Relaxed structures: LaPt2Ag3

In LaPt2Ag3, every Pt atom was replaced by Ni, Cu or Pd. Each began in the structure of LaPt2Ag3, and the atoms and the lattice relaxed within its symmetry.

LaPt2Ag3 (P6/mmm), relaxed in BLYP (Quantum ESPRESSO):
{"group": "P6/mmm", "cell": {"a": 5.591, "c": 4.814}, "sites": [["Ag", "3g", 0, 0.5, 0.5], ["La", "1a", 0, 0, 0], ["Pt", "2c", "1/3", "2/3", 0]]}

LaPt2Ag3 (P6/mmm), relaxed in OFR2 (VASP):
{"group": "P6/mmm", "cell": {"a": 5.41, "c": 4.596}, "sites": [["Ag", "3g", 0, 0.5, 0.5], ["La", "1a", 0, 0, 0], ["Pt", "2c", "1/3", "2/3", 0]]}

LaPt2Ag3 (P6/mmm), relaxed in r2SCAN+rVV10 (our DFT code):
{"group": "P6/mmm", "cell": {"a": 5.426, "c": 4.61}, "sites": [["Ag", "3g", 0, 0.5, 0.5], ["La", "1a", 0, 0, 0], ["Pt", "2c", "1/3", "2/3", 0]]}

LaPt2Ag3 (P6/mmm), relaxed in HSE03+SOC (our DFT code):
{"group": "P6/mmm", "cell": {"a": 5.458, "c": 4.663}, "sites": [["Ag", "3g", 0, 0.5, 0.5], ["La", "1a", 0, 0, 0], ["Pt", "2c", "1/3", "2/3", 0]]}

LaNi2Ag3 (P6/mmm), relaxed in BLYP (Quantum ESPRESSO):
{"group": "P6/mmm", "cell": {"a": 5.549, "c": 4.461}, "sites": [["Ag", "3g", 0, 0.5, 0.5], ["La", "1a", 0, 0, 0], ["Ni", "2c", "1/3", "2/3", 0]]}

LaNi2Ag3 (P6/mmm), relaxed in OFR2 (VASP):
{"group": "P6/mmm", "cell": {"a": 5.349, "c": 4.276}, "sites": [["Ag", "3g", 0, 0.5, 0.5], ["La", "1a", 0, 0, 0], ["Ni", "2c", "1/3", "2/3", 0]]}

LaNi2Ag3 (P6/mmm), relaxed in r2SCAN+rVV10 (our DFT code):
{"group": "P6/mmm", "cell": {"a": 5.366, "c": 4.288}, "sites": [["Ag", "3g", 0, 0.5, 0.5], ["La", "1a", 0, 0, 0], ["Ni", "2c", "1/3", "2/3", 0]]}

LaNi2Ag3 (P6/mmm), relaxed in HSE03+SOC (our DFT code):
{"group": "P6/mmm", "cell": {"a": 5.414, "c": 4.347}, "sites": [["Ag", "3g", 0, 0.5, 0.5], ["La", "1a", 0, 0, 0], ["Ni", "2c", "1/3", "2/3", 0]]}

LaNi2Ag3 (P6/mmm), relaxed in HSE06 (our DFT code):
{"group": "P6/mmm", "cell": {"a": 5.411, "c": 4.346}, "sites": [["Ag", "3g", 0, 0.5, 0.5], ["La", "1a", 0, 0, 0], ["Ni", "2c", "1/3", "2/3", 0]]}

LaCu2Ag3 (P6/mmm), relaxed in PBEsol (our DFT code):
{"group": "P6/mmm", "cell": {"a": 5.447, "c": 4.292}, "sites": [["Ag", "3g", 0, 0.5, 0.5], ["Cu", "2c", "1/3", "2/3", 0], ["La", "1a", 0, 0, 0]]}

LaCu2Ag3 (P6/mmm), relaxed in BLYP (Quantum ESPRESSO):
{"group": "P6/mmm", "cell": {"a": 5.679, "c": 4.471}, "sites": [["Ag", "3g", 0, 0.5, 0.5], ["Cu", "2c", "1/3", "2/3", 0], ["La", "1a", 0, 0, 0]]}

LaCu2Ag3 (P6/mmm), relaxed in OFR2 (VASP):
{"group": "P6/mmm", "cell": {"a": 5.457, "c": 4.299}, "sites": [["Ag", "3g", 0, 0.5, 0.5], ["Cu", "2c", "1/3", "2/3", 0], ["La", "1a", 0, 0, 0]]}

LaCu2Ag3 (P6/mmm), relaxed in r2SCAN+rVV10 (our DFT code):
{"group": "P6/mmm", "cell": {"a": 5.482, "c": 4.304}, "sites": [["Ag", "3g", 0, 0.5, 0.5], ["Cu", "2c", "1/3", "2/3", 0], ["La", "1a", 0, 0, 0]]}

LaCu2Ag3 (P6/mmm), relaxed in HSE03+SOC (our DFT code):
{"group": "P6/mmm", "cell": {"a": 5.578, "c": 4.359}, "sites": [["Ag", "3g", 0, 0.5, 0.5], ["Cu", "2c", "1/3", "2/3", 0], ["La", "1a", 0, 0, 0]]}

LaCu2Ag3 (P6/mmm), relaxed in HSE06 (our DFT code):
{"group": "P6/mmm", "cell": {"a": 5.572, "c": 4.37}, "sites": [["Ag", "3g", 0, 0.5, 0.5], ["Cu", "2c", "1/3", "2/3", 0], ["La", "1a", 0, 0, 0]]}

LaPd2Ag3 (P6/mmm), relaxed in PBEsol (our DFT code):
{"group": "P6/mmm", "cell": {"a": 5.402, "c": 4.564}, "sites": [["Ag", "3g", 0, 0.5, 0.5], ["La", "1a", 0, 0, 0], ["Pd", "2c", "1/3", "2/3", 0]]}

LaPd2Ag3 (P6/mmm), relaxed in BLYP (Quantum ESPRESSO):
{"group": "P6/mmm", "cell": {"a": 5.599, "c": 4.801}, "sites": [["Ag", "3g", 0, 0.5, 0.5], ["La", "1a", 0, 0, 0], ["Pd", "2c", "1/3", "2/3", 0]]}

LaPd2Ag3 (P6/mmm), relaxed in OFR2 (VASP):
{"group": "P6/mmm", "cell": {"a": 5.41, "c": 4.576}, "sites": [["Ag", "3g", 0, 0.5, 0.5], ["La", "1a", 0, 0, 0], ["Pd", "2c", "1/3", "2/3", 0]]}

LaPd2Ag3 (P6/mmm), relaxed in r2SCAN+rVV10 (our DFT code):
{"group": "P6/mmm", "cell": {"a": 5.427, "c": 4.593}, "sites": [["Ag", "3g", 0, 0.5, 0.5], ["La", "1a", 0, 0, 0], ["Pd", "2c", "1/3", "2/3", 0]]}

LaPd2Ag3 (P6/mmm), relaxed in HSE03+SOC (our DFT code):
{"group": "P6/mmm", "cell": {"a": 5.472, "c": 4.662}, "sites": [["Ag", "3g", 0, 0.5, 0.5], ["La", "1a", 0, 0, 0], ["Pd", "2c", "1/3", "2/3", 0]]}

LaPd2Ag3 (P6/mmm), relaxed in HSE06 (our DFT code):
{"group": "P6/mmm", "cell": {"a": 5.47, "c": 4.662}, "sites": [["Ag", "3g", 0, 0.5, 0.5], ["La", "1a", 0, 0, 0], ["Pd", "2c", "1/3", "2/3", 0]]}

LaCu2Ag3 (P6/mmm), held on the lattice of LaPt2Ag3, relaxed in r2SCAN (our DFT code):
{"group": "P6/mmm", "cell": {"a": 5.454, "c": 4.637}, "sites": [["Ag", "3g", 0, 0.5, 0.5], ["Cu", "2c", "1/3", "2/3", 0], ["La", "1a", 0, 0, 0]]}

LaCu2Ag3 (P6/mmm), held on the lattice of LaPt2Ag3, relaxed in PBEsol (our DFT code):
{"group": "P6/mmm", "cell": {"a": 5.403, "c": 4.58}, "sites": [["Ag", "3g", 0, 0.5, 0.5], ["Cu", "2c", "1/3", "2/3", 0], ["La", "1a", 0, 0, 0]]}

LaCu2Ag3 (P6/mmm), held on the lattice of LaPt2Ag3, relaxed in BLYP (Quantum ESPRESSO):
{"group": "P6/mmm", "cell": {"a": 5.591, "c": 4.814}, "sites": [["Ag", "3g", 0, 0.5, 0.5], ["Cu", "2c", "1/3", "2/3", 0], ["La", "1a", 0, 0, 0]]}

LaCu2Ag3 (P6/mmm), held on the lattice of LaPt2Ag3, relaxed in OFR2 (VASP):
{"group": "P6/mmm", "cell": {"a": 5.41, "c": 4.596}, "sites": [["Ag", "3g", 0, 0.5, 0.5], ["Cu", "2c", "1/3", "2/3", 0], ["La", "1a", 0, 0, 0]]}

LaCu2Ag3 (P6/mmm), held on the lattice of LaPt2Ag3, relaxed in r2SCAN+rVV10 (our DFT code):
{"group": "P6/mmm", "cell": {"a": 5.426, "c": 4.61}, "sites": [["Ag", "3g", 0, 0.5, 0.5], ["Cu", "2c", "1/3", "2/3", 0], ["La", "1a", 0, 0, 0]]}

LaCu2Ag3 (P6/mmm), held on the lattice of LaPt2Ag3, relaxed in HSE03+SOC (our DFT code):
{"group": "P6/mmm", "cell": {"a": 5.458, "c": 4.663}, "sites": [["Ag", "3g", 0, 0.5, 0.5], ["Cu", "2c", "1/3", "2/3", 0], ["La", "1a", 0, 0, 0]]}

LaCu2Ag3 (P6/mmm), held on the lattice of LaPt2Ag3, relaxed in HSE06 (our DFT code):
{"group": "P6/mmm", "cell": {"a": 5.456, "c": 4.669}, "sites": [["Ag", "3g", 0, 0.5, 0.5], ["Cu", "2c", "1/3", "2/3", 0], ["La", "1a", 0, 0, 0]]}
